Relaxed crystal structures

VTe2 (C2/m), relaxed in r2SCAN+rVV10:
{"group": "C2/m", "cell": {"a": 14.315, "b": 3.788, "c": 9.068, "beta": 108.31}, "sites": [["V", "2a", 0, 0, 0], ["V", "4i", 0.3516, 0, 0.6945], ["Te", "4i", 0.0158, 0, 0.3064], ["Te", "4i", 0.2957, 0, 0.3734], ["Te", "4i", 0.3583, 0, 0.9842]]}

Fe5Ga3 (Cmmm), relaxed in r2SCAN+rVV10:
{"group": "Cmmm", "cell": {"a": 7.536, "b": 7.703, "c": 3.463}, "sites": [["Fe", "2a", 0, 0, 0], ["Fe", "4e", 0.25, 0.25, 0], ["Fe", "4h", 0.2501, 0, 0.5], ["Ga", "2b", 0.5, 0, 0], ["Ga", "4j", 0, 0.2371, 0.5]]}

FeGa (P4/mmm), relaxed in r2SCAN+rVV10:
{"group": "P4/mmm", "cell": {"a": 2.604, "c": 3.754}, "sites": [["Fe", "1a", 0, 0, 0], ["Ga", "1d", 0.5, 0.5, 0.5]]}

UGe3 (Pm-3m), relaxed in r2SCAN+rVV10:
{"group": "Pm-3m", "cell": {"a": 4.211}, "sites": [["U", "1a", 0, 0, 0], ["Ge", "3c", 0, 0.5, 0.5]]}

ZrFe3 (P63/mmc), relaxed in r2SCAN+rVV10:
{"group": "P6_3/mmc", "cell": {"a": 4.953, "c": 15.986}, "sites": [["Zr", "2c", "1/3", "2/3", 0.25], ["Zr", "4f", "1/3", "2/3", 0.0373], ["Fe", "2a", 0, 0, 0], ["Fe", "2b", 0, 0, 0.25], ["Fe", "2d", "1/3", "2/3", 0.75], ["Fe", "12k", 0.1673, 0.3346, 0.6253]]}

Fe8Co (I4/mmm), relaxed in r2SCAN+rVV10:
{"group": "I4/mmm", "cell": {"a": 8.552, "c": 2.837}, "sites": [["Fe", "8h", 0.3354, 0.3354, 0], ["Fe", "8i", 0.3344, 0, 0], ["Co", "2a", 0, 0, 0]]}

Mn5B6 (Cmmm), relaxed in r2SCAN+rVV10:
{"group": "Cmmm", "cell": {"a": 2.939, "b": 20.506, "c": 2.981}, "sites": [["Mn", "2a", 0, 0, 0], ["Mn", "4i", 0, 0.3827, 0], ["Mn", "4j", 0, 0.1957, 0.5], ["B", "4i", 0, 0.2752, 0], ["B", "4j", 0, 0.0891, 0.5], ["B", "4j", 0, 0.4582, 0.5]]}
